Relaxed structures from a DFT study of Nb at the Σ3 (110) twist grain boundary in bcc Mo

They can include metastable forms and reference structures, such as a clean host or a free molecule. Learned potentials proposed many of the starting structures, and made any amorphous part.

A periodic cell (Mo155Nb), relaxed in r2SCAN with the first 24 atoms held:
156
Lattice="7.7178 5.4573 0 -7.7178 5.4573 0 -1.2939 -1.0299 29.1011" pbc="T T T"
Mo -3.859 4.106 0.008
Mo 3.859 4.106 0.008
Mo -3.859 6.834 0.008
Mo 3.859 6.834 0.008
Mo -1.278 2.285 0.075
Mo 1.276 3.164 0.08
Mo -1.278 5.014 0.075
Mo 6.44 5.014 0.075
Mo -6.442 5.892 0.08
Mo 1.276 5.893 0.08
Mo -1.278 7.742 0.075
Mo 1.276 8.621 0.08
Mo -3.873 1.317 26.81
Mo 1.288 2.204 26.816
Mo -3.873 4.046 26.81
Mo 3.845 4.046 26.81
Mo -6.43 4.932 26.816
Mo 1.288 4.933 26.816
Mo -3.873 6.774 26.81
Mo 1.288 7.661 26.816
Mo -1.293 0.379 26.88
Mo -1.293 3.108 26.88
Mo -1.293 5.836 26.88
Mo -1.293 8.565 26.88
Mo 0 1.362 2.285
Mo 2.575 2.277 2.271
Mo -2.574 3.18 2.271
Mo 0 4.09 2.285
Mo -5.143 5.005 2.271
Mo 2.575 5.005 2.271
Mo -2.574 5.909 2.271
Mo 5.144 5.909 2.271
Mo 0 6.819 2.285
Mo 2.575 7.734 2.271
Mo -2.574 8.638 2.271
Mo 0 9.548 2.285
Mo -1.288 2.276 4.499
Mo 1.287 3.18 4.498
Mo -3.859 4.092 4.493
Mo 3.858 4.092 4.493
Mo -1.288 5.005 4.499
Mo 6.43 5.005 4.499
Mo -6.43 5.909 4.498
Mo 1.287 5.909 4.498
Mo -3.859 6.821 4.493
Mo 3.859 6.821 4.493
Mo -1.288 7.733 4.499
Mo 1.287 8.637 4.498
Mo -0.002 1.364 6.726
Mo 2.574 2.273 6.727
Mo -2.577 3.184 6.725
Mo -0.001 4.093 6.726
Mo -5.144 5.002 6.727
Mo 2.574 5.001 6.727
Mo -2.577 5.913 6.725
Mo 5.141 5.913 6.725
Mo -0.001 6.822 6.726
Mo 2.574 7.73 6.727
Mo -2.577 8.642 6.725
Mo -0.001 9.55 6.726
Mo -1.29 2.277 8.954
Mo 1.285 3.181 8.953
Mo -3.861 4.093 8.959
Mo 3.857 4.093 8.96
Mo -1.29 5.006 8.954
Mo 6.428 5.006 8.954
Mo -6.432 5.909 8.953
Mo 1.286 5.91 8.953
Mo -3.861 6.822 8.959
Mo 3.857 6.822 8.959
Mo -1.29 7.735 8.954
Mo 1.286 8.638 8.953
Mo -0.004 1.367 11.166
Mo 2.57 2.276 11.181
Mo -2.577 3.181 11.181
Mo -0.003 4.095 11.168
Mo -5.146 5.005 11.18
Mo 2.571 5.005 11.181
Mo -2.576 5.91 11.181
Mo 5.141 5.91 11.181
Mo -0.001 6.824 11.167
Mo 2.571 7.733 11.181
Mo -2.577 8.638 11.18
Mo -0.003 9.553 11.167
Mo -1.279 2.296 13.372
Mo 1.275 3.17 13.377
Mo -3.86 4.078 13.441
Mo 3.856 4.08 13.442
Mo -1.278 5.025 13.373
Mo 6.438 5.024 13.375
Mo -6.446 5.895 13.374
Mo 1.275 5.898 13.377
Mo -3.861 6.808 13.441
Mo 3.857 6.808 13.444
Mo -1.276 7.758 13.371
Mo 1.277 8.628 13.38
Mo -0.008 1.313 15.675
Mo -2.583 2.211 15.738
Mo -5.141 3.1 15.747
Mo 2.572 3.103 15.742
Mo -0.004 4.042 15.671
Mo -2.582 4.941 15.735
Mo 5.132 4.945 15.74
Mo -5.155 5.836 15.728
Mo 2.574 5.835 15.745
Mo 0 6.769 15.675
Mo -2.572 7.666 15.721
Mo -0.004 9.498 15.676
Mo -1.288 0.388 17.942
Mo 1.261 2.222 17.944
Mo -1.284 3.111 17.941
Mo -6.442 4.941 17.94
Mo 1.275 4.947 17.941
Mo -1.269 5.836 17.944
Mo 1.279 7.671 17.942
Mo -1.285 8.575 17.94
Mo -3.864 4.009 17.952
Mo 3.858 4.045 17.952
Nb -3.861 6.756 17.952
Mo 3.856 6.755 17.954
Mo -0.009 1.301 20.162
Mo -2.572 2.21 20.169
Mo -5.151 3.113 20.166
Mo 2.562 3.122 20.171
Mo -0.006 4.029 20.167
Mo -2.57 4.936 20.172
Mo 5.143 4.945 20.167
Mo -5.161 5.84 20.183
Mo 2.564 5.848 20.168
Mo -0.003 6.758 20.162
Mo -2.565 7.674 20.183
Mo -0.006 9.486 20.16
Mo -1.29 0.389 22.403
Mo -3.863 1.303 22.398
Mo 1.276 2.209 22.4
Mo -1.29 3.117 22.406
Mo -3.861 4.03 22.399
Mo 3.853 4.034 22.399
Mo -6.439 4.935 22.393
Mo 1.277 4.936 22.399
Mo -1.29 5.845 22.406
Mo -3.863 6.761 22.4
Mo 1.277 7.665 22.396
Mo -1.292 8.577 22.399
Mo -0.007 1.302 24.618
Mo -2.576 2.205 24.62
Mo -5.153 3.122 24.607
Mo 2.565 3.122 24.609
Mo -7.726 4.032 24.621
Mo -0.008 4.032 24.62
Mo -2.577 4.934 24.62
Mo 5.141 4.934 24.618
Mo -5.153 5.85 24.608
Mo 2.565 5.851 24.609
Mo -0.009 6.761 24.618
Mo -2.577 7.663 24.619

A periodic cell (Mo155Nb), relaxed in r2SCAN with the first 24 atoms held:
156
Lattice="7.7178 5.4573 0 -7.7178 5.4573 0 -1.2939 -1.0299 29.1011" pbc="T T T"
Mo -3.859 4.106 0.008
Mo 3.859 4.106 0.008
Mo -3.859 6.834 0.008
Mo 3.859 6.834 0.008
Mo -1.278 2.285 0.075
Mo 1.276 3.164 0.08
Mo -1.278 5.014 0.075
Mo 6.44 5.014 0.075
Mo -6.442 5.892 0.08
Mo 1.276 5.893 0.08
Mo -1.278 7.742 0.075
Mo 1.276 8.621 0.08
Mo -3.873 1.317 26.81
Mo 1.288 2.204 26.816
Mo -3.873 4.046 26.81
Mo 3.845 4.046 26.81
Mo -6.43 4.932 26.816
Mo 1.288 4.933 26.816
Mo -3.873 6.774 26.81
Mo 1.288 7.661 26.816
Mo -1.293 0.379 26.88
Mo -1.293 3.108 26.88
Mo -1.293 5.836 26.88
Mo -1.293 8.565 26.88
Mo 0 1.36 2.285
Mo 2.575 2.275 2.271
Mo -2.573 3.179 2.271
Mo 0 4.089 2.285
Mo -5.143 5.004 2.271
Mo 2.575 5.004 2.271
Mo -2.573 5.908 2.271
Mo 5.144 5.908 2.271
Mo 0 6.818 2.285
Mo 2.575 7.733 2.271
Mo -2.573 8.636 2.271
Mo 0 9.546 2.285
Mo -1.287 2.274 4.499
Mo 1.288 3.177 4.498
Mo -3.858 4.09 4.493
Mo 3.859 4.09 4.493
Mo -1.287 5.002 4.499
Mo 6.43 5.002 4.499
Mo -6.43 5.906 4.498
Mo 1.288 5.906 4.498
Mo -3.858 6.819 4.493
Mo 3.859 6.819 4.493
Mo -1.287 7.731 4.499
Mo 1.288 8.635 4.498
Mo 0 1.361 6.726
Mo 2.575 2.269 6.727
Mo -2.576 3.181 6.725
Mo 0 4.089 6.726
Mo -5.142 4.998 6.727
Mo 2.575 4.998 6.727
Mo -2.576 5.909 6.725
Mo 5.142 5.909 6.725
Mo 0 6.818 6.726
Mo 2.576 7.726 6.727
Mo -2.576 8.638 6.726
Mo 0 9.546 6.726
Mo -1.288 2.273 8.954
Mo 1.287 3.176 8.954
Mo -3.86 4.089 8.96
Mo 3.858 4.088 8.96
Mo -1.288 5.001 8.954
Mo 6.429 5.001 8.955
Mo -6.431 5.905 8.953
Mo 1.287 5.905 8.954
Mo -3.86 6.817 8.959
Mo 3.858 6.817 8.959
Mo -1.289 7.729 8.954
Mo 1.287 8.633 8.953
Mo -0.001 1.361 11.167
Mo 2.573 2.27 11.182
Mo -2.574 3.175 11.181
Mo 0 4.089 11.168
Mo -5.144 5 11.181
Mo 2.572 4.999 11.182
Mo -2.574 5.904 11.181
Mo 5.143 5.904 11.181
Mo -0.001 6.818 11.168
Mo 2.573 7.728 11.181
Mo -2.577 8.631 11.182
Mo -0.002 9.545 11.166
Mo -1.275 2.287 13.373
Mo 1.278 3.164 13.379
Mo -3.856 4.074 13.439
Mo 3.857 4.075 13.446
Mo -1.276 5.017 13.374
Mo 6.436 5.015 13.369
Mo -6.446 5.89 13.371
Mo 1.278 5.894 13.379
Mo 3.859 6.803 13.442
Mo -1.277 7.745 13.375
Mo 1.28 8.621 13.373
Mo -3.861 6.802 13.451
Mo -0.006 1.318 15.669
Mo -2.584 2.221 15.735
Mo -5.139 3.101 15.741
Mo 2.577 3.113 15.748
Mo -0.005 4.047 15.675
Mo -2.583 4.948 15.738
Mo 5.132 4.95 15.738
Mo -5.132 5.845 15.726
Mo 2.579 5.834 15.745
Mo -0.004 6.771 15.675
Mo -2.583 7.678 15.742
Mo -0.015 9.498 15.658
Mo -1.308 0.4 17.944
Mo 1.281 2.237 17.943
Mo -1.292 3.124 17.941
Nb -6.438 4.95 17.938
Mo 1.28 4.947 17.942
Mo -1.289 5.849 17.941
Mo 1.28 7.659 17.941
Mo -1.291 8.576 17.942
Mo -3.844 4.024 17.953
Mo 3.856 4.031 17.953
Mo -3.858 6.763 17.951
Mo 3.861 6.755 17.952
Mo -0.01 1.31 20.166
Mo -2.574 2.217 20.173
Mo -5.147 3.114 20.17
Mo 2.566 3.123 20.167
Mo -0.008 4.036 20.163
Mo -2.572 4.945 20.168
Mo 5.141 4.945 20.169
Mo 2.569 5.845 20.168
Mo -5.142 5.852 20.181
Mo -0.006 6.758 20.16
Mo -2.575 7.673 20.165
Mo -0.014 9.485 20.176
Mo -1.292 0.394 22.407
Mo -3.862 1.304 22.4
Mo 1.276 2.211 22.398
Mo -1.292 3.123 22.406
Mo -3.862 4.032 22.401
Mo 3.855 4.033 22.397
Mo -6.439 4.938 22.399
Mo 1.278 4.937 22.397
Mo -1.292 5.851 22.402
Mo -3.864 6.763 22.394
Mo 1.279 7.664 22.398
Mo -1.289 8.579 22.399
Mo -0.008 1.305 24.62
Mo -2.576 2.207 24.621
Mo -5.153 3.122 24.608
Mo 2.565 3.122 24.607
Mo -7.725 4.033 24.619
Mo -0.008 4.034 24.619
Mo -2.577 4.937 24.618
Mo 5.142 4.935 24.618
Mo -5.153 5.851 24.608
Mo 2.566 5.85 24.609
Mo -0.008 6.762 24.618
Mo -2.576 7.665 24.621

A slab (Mo155Nb), relaxed in r2SCAN with the first 24 atoms held:
156
Lattice="7.7178 5.4573 0 -7.7178 5.4573 0 0 0 39.62" pbc="T T F"
Mo 1.286 2.173 17.513
Mo -3.873 4.019 17.513
Mo 3.845 4.019 17.513
Mo -6.432 4.901 17.513
Mo 1.286 4.902 17.513
Mo -3.873 6.747 17.513
Mo 3.845 6.748 17.513
Mo 1.286 7.63 17.513
Mo -1.294 3.096 17.575
Mo -1.294 5.824 17.575
Mo 6.424 5.825 17.575
Mo -1.294 8.553 17.575
Mo 2.565 3.096 19.814
Mo -5.153 5.824 19.814
Mo 2.565 5.825 19.814
Mo 2.565 8.553 19.814
Mo -0.017 2.171 19.882
Mo -2.57 4.021 19.882
Mo 5.148 4.021 19.882
Mo -0.017 4.9 19.882
Mo -2.57 6.75 19.882
Mo 5.148 6.75 19.882
Mo -0.017 7.628 19.882
Mo -0.017 10.357 19.882
Mo -0.007 1.279 6.501
Mo -2.578 2.185 6.501
Mo 2.566 3.096 6.502
Mo -0.007 4.007 6.501
Mo -2.578 4.914 6.501
Mo 5.139 4.914 6.501
Mo -5.151 5.825 6.502
Mo 2.566 5.825 6.502
Mo -0.007 6.736 6.501
Mo -2.578 7.642 6.501
Mo 2.566 8.554 6.502
Mo -0.007 9.465 6.501
Mo 1.28 2.187 8.62
Mo -1.293 3.096 8.622
Mo -3.865 4.006 8.62
Mo 3.853 4.006 8.62
Mo -6.438 4.915 8.62
Mo 1.28 4.915 8.62
Mo -1.293 5.825 8.622
Mo 6.425 5.825 8.621
Mo -3.865 6.735 8.62
Mo 3.853 6.734 8.62
Mo 1.28 7.644 8.62
Mo -1.293 8.554 8.622
Mo -0.008 1.277 10.859
Mo -2.578 2.187 10.859
Mo 2.566 3.096 10.86
Mo -0.008 4.005 10.859
Mo -2.578 4.916 10.859
Mo 5.14 4.916 10.859
Mo -5.152 5.825 10.86
Mo 2.566 5.825 10.86
Mo -0.008 6.734 10.859
Mo -2.578 7.644 10.859
Mo 2.566 8.553 10.86
Mo -0.008 9.463 10.859
Mo 1.278 2.184 13.091
Mo -1.293 3.096 13.097
Mo -3.864 4.008 13.091
Mo 3.854 4.008 13.091
Mo -6.44 4.912 13.091
Mo 1.278 4.912 13.091
Mo -1.293 5.825 13.097
Mo 6.425 5.825 13.097
Mo -3.864 6.737 13.091
Mo 3.854 6.737 13.091
Mo 1.278 7.641 13.091
Mo -1.293 8.553 13.097
Mo -0.009 1.279 15.316
Mo -2.578 2.184 15.316
Mo 2.566 3.096 15.305
Mo -0.009 4.008 15.316
Mo -2.578 4.913 15.316
Mo 5.14 4.913 15.316
Mo -5.152 5.825 15.305
Mo 2.566 5.825 15.304
Mo -0.008 6.736 15.316
Mo -2.578 7.641 15.316
Mo 2.566 8.553 15.305
Mo -0.009 9.465 15.316
Mo 1.281 1.279 22.077
Mo -1.293 3.096 22.088
Mo 1.282 4.008 22.078
Mo -3.868 4.913 22.076
Mo 3.85 4.913 22.076
Mo -1.293 5.824 22.09
Mo 6.424 5.825 22.09
Mo 1.281 6.737 22.077
Mo -3.868 7.641 22.078
Mo 3.85 7.641 22.079
Mo -1.294 8.553 22.088
Mo 1.281 9.465 22.078
Mo -0.005 2.184 24.305
Mo 2.566 3.097 24.296
Mo -2.581 4.008 24.306
Mo 5.137 4.008 24.305
Mo -0.006 4.912 24.303
Mo -5.152 5.825 24.299
Mo 2.565 5.824 24.299
Mo -2.582 6.737 24.303
Mo 5.137 6.737 24.303
Mo -0.005 7.641 24.305
Mo 2.566 8.553 24.297
Mo -0.006 10.369 24.302
Mo 1.281 1.276 26.529
Mo -1.294 3.096 26.534
Mo 1.28 4.003 26.535
Mo -3.867 4.915 26.534
Mo 3.85 4.916 26.532
Mo -1.294 5.824 26.535
Mo 6.425 5.826 26.535
Mo 1.281 6.733 26.532
Mo -3.868 7.643 26.535
Mo 3.851 7.645 26.534
Mo -1.293 8.553 26.532
Mo 1.282 9.463 26.535
Mo -0.008 2.187 28.769
Mo 2.565 3.095 28.758
Mo -2.579 4.006 28.762
Mo 5.139 4.006 28.76
Mo -0.008 4.916 28.761
Mo -5.151 5.824 28.767
Mo 2.566 5.826 28.762
Mo -2.578 6.735 28.762
Mo 5.137 6.734 28.762
Mo -0.008 7.641 28.763
Mo 2.566 8.551 28.76
Mo -0.007 10.373 28.759
Mo 1.279 1.277 30.998
Mo -1.289 3.095 30.999
Mo 1.281 4.006 31.003
Mo -3.87 4.916 31
Mo 3.85 4.913 30.997
Mo -1.301 5.813 31.014
Mo 6.425 5.823 31.001
Mo 1.279 6.734 30.997
Mo -3.867 7.645 31.001
Mo 3.859 7.654 31.015
Mo -1.291 8.554 30.997
Mo 1.278 9.462 31.003
Mo -0.003 2.184 33.134
Mo 2.565 3.096 33.128
Mo 5.138 4.006 33.126
Mo 0.024 4.917 33.127
Mo -5.156 5.826 33.135
Mo 2.567 5.82 33.133
Mo 5.147 6.71 33.126
Mo -2.589 6.759 33.126
Mo -0.009 7.647 33.132
Mo 2.535 8.55 33.127
Mo -0.006 10.371 33.127
Nb -2.58 4.006 33.275

A slab (Mo155Nb), relaxed in r2SCAN with the first 24 atoms held:
156
Lattice="7.7178 5.4573 0 -7.7178 5.4573 0 0 0 39.62" pbc="T T F"
Mo 1.286 2.173 17.513
Mo -3.873 4.019 17.513
Mo 3.845 4.019 17.513
Mo -6.432 4.901 17.513
Mo 1.286 4.902 17.513
Mo -3.873 6.747 17.513
Mo 3.845 6.748 17.513
Mo 1.286 7.63 17.513
Mo -1.294 3.096 17.575
Mo -1.294 5.824 17.575
Mo 6.424 5.825 17.575
Mo -1.294 8.553 17.575
Mo 2.565 3.096 19.814
Mo -5.153 5.824 19.814
Mo 2.565 5.825 19.814
Mo 2.565 8.553 19.814
Mo -0.017 2.171 19.882
Mo -2.57 4.021 19.882
Mo 5.148 4.021 19.882
Mo -0.017 4.9 19.882
Mo -2.57 6.75 19.882
Mo 5.148 6.75 19.882
Mo -0.017 7.628 19.882
Mo -0.017 10.357 19.882
Mo -0.009 1.278 6.5
Mo -2.58 2.185 6.5
Mo 2.565 3.096 6.501
Mo -0.009 4.007 6.5
Mo -2.58 4.914 6.5
Mo 5.138 4.914 6.5
Mo -5.153 5.825 6.501
Mo 2.564 5.825 6.501
Mo -0.008 6.736 6.5
Mo -2.58 7.642 6.5
Mo 2.565 8.553 6.501
Mo -0.008 9.464 6.5
Mo 1.278 2.186 8.619
Mo -1.294 3.096 8.621
Mo -3.867 4.006 8.619
Mo 3.851 4.006 8.619
Mo -6.44 4.915 8.619
Mo 1.278 4.915 8.619
Mo -1.294 5.825 8.621
Mo 6.424 5.825 8.621
Mo -3.867 6.734 8.619
Mo 3.851 6.734 8.619
Mo 1.278 7.644 8.619
Mo -1.294 8.553 8.621
Mo -0.009 1.277 10.858
Mo -2.579 2.187 10.858
Mo 2.565 3.096 10.859
Mo -0.009 4.005 10.858
Mo -2.579 4.915 10.858
Mo 5.139 4.915 10.858
Mo -5.153 5.825 10.859
Mo 2.565 5.825 10.859
Mo -0.009 6.734 10.858
Mo -2.579 7.644 10.858
Mo 2.565 8.553 10.859
Mo -0.009 9.463 10.858
Mo 1.277 2.183 13.091
Mo -1.294 3.096 13.097
Mo -3.865 4.008 13.091
Mo 3.853 4.008 13.091
Mo -6.441 4.912 13.091
Mo 1.277 4.912 13.091
Mo -1.294 5.825 13.097
Mo 6.424 5.825 13.097
Mo -3.865 6.737 13.091
Mo 3.853 6.737 13.091
Mo 1.277 7.641 13.091
Mo -1.294 8.553 13.097
Mo -0.009 1.279 15.316
Mo -2.578 2.184 15.316
Mo 2.565 3.096 15.305
Mo -0.009 4.008 15.316
Mo -2.578 4.913 15.316
Mo 5.139 4.913 15.316
Mo -5.153 5.825 15.305
Mo 2.565 5.825 15.305
Mo -0.009 6.737 15.316
Mo -2.578 7.641 15.316
Mo 2.565 8.553 15.304
Mo -0.009 9.465 15.316
Mo 1.281 1.279 22.078
Mo -1.294 3.096 22.089
Mo 1.281 4.008 22.078
Mo -3.868 4.913 22.078
Mo 3.849 4.913 22.078
Mo -1.294 5.825 22.088
Mo 6.424 5.825 22.089
Mo 1.281 6.737 22.078
Mo -3.869 7.641 22.077
Mo 3.849 7.641 22.077
Mo -1.294 8.553 22.089
Mo 1.281 9.465 22.078
Mo -0.005 2.184 24.305
Mo 2.565 3.096 24.299
Mo -2.581 4.008 24.303
Mo 5.136 4.008 24.303
Mo -0.006 4.912 24.305
Mo -5.153 5.825 24.299
Mo 2.566 5.825 24.298
Mo -2.582 6.736 24.305
Mo 5.137 6.738 24.305
Mo -0.006 7.641 24.304
Mo 2.565 8.554 24.299
Mo -0.006 10.369 24.305
Mo 1.281 1.276 26.532
Mo -1.292 3.096 26.539
Mo 1.282 4.007 26.533
Mo -3.869 4.916 26.538
Mo 3.851 4.918 26.532
Mo -1.294 5.824 26.536
Mo 6.423 5.823 26.533
Mo 1.281 6.733 26.535
Mo -3.867 7.647 26.532
Mo 3.85 7.646 26.536
Mo -1.295 8.551 26.533
Mo 1.279 9.46 26.533
Mo -0.015 2.19 28.753
Mo 2.571 3.103 28.759
Mo -2.579 4.006 28.768
Mo 5.138 4.006 28.762
Mo -0.007 4.918 28.767
Mo -5.145 5.82 28.751
Mo 2.568 5.827 28.763
Mo -2.578 6.734 28.766
Mo 5.137 6.735 28.766
Mo -0.01 7.64 28.765
Mo 2.565 8.55 28.766
Mo -0.013 10.364 28.761
Nb 1.279 1.277 31.004
Mo -1.297 3.098 31.013
Mo 1.279 4.021 31.011
Mo -3.863 4.912 31.014
Mo 3.857 4.919 31.013
Mo -1.294 5.824 31.011
Mo 6.408 5.819 31.011
Mo 1.279 6.734 31.014
Mo -3.849 7.649 31.012
Mo 3.852 7.644 31.012
Mo -1.298 8.549 31.013
Mo 1.279 9.447 31.011
Mo 2.57 3.101 33.143
Mo -2.58 4.006 33.143
Mo -0.008 4.913 33.139
Mo 2.568 5.829 33.145
Mo -2.581 6.734 33.142
Mo 5.139 6.735 33.142
Mo -0.01 7.639 33.145
Mo 2.567 8.554 33.14
Mo -0.011 10.366 33.143
Mo -0.021 2.196 33.167
Mo 5.138 4.007 33.152
Mo -5.137 5.814 33.167
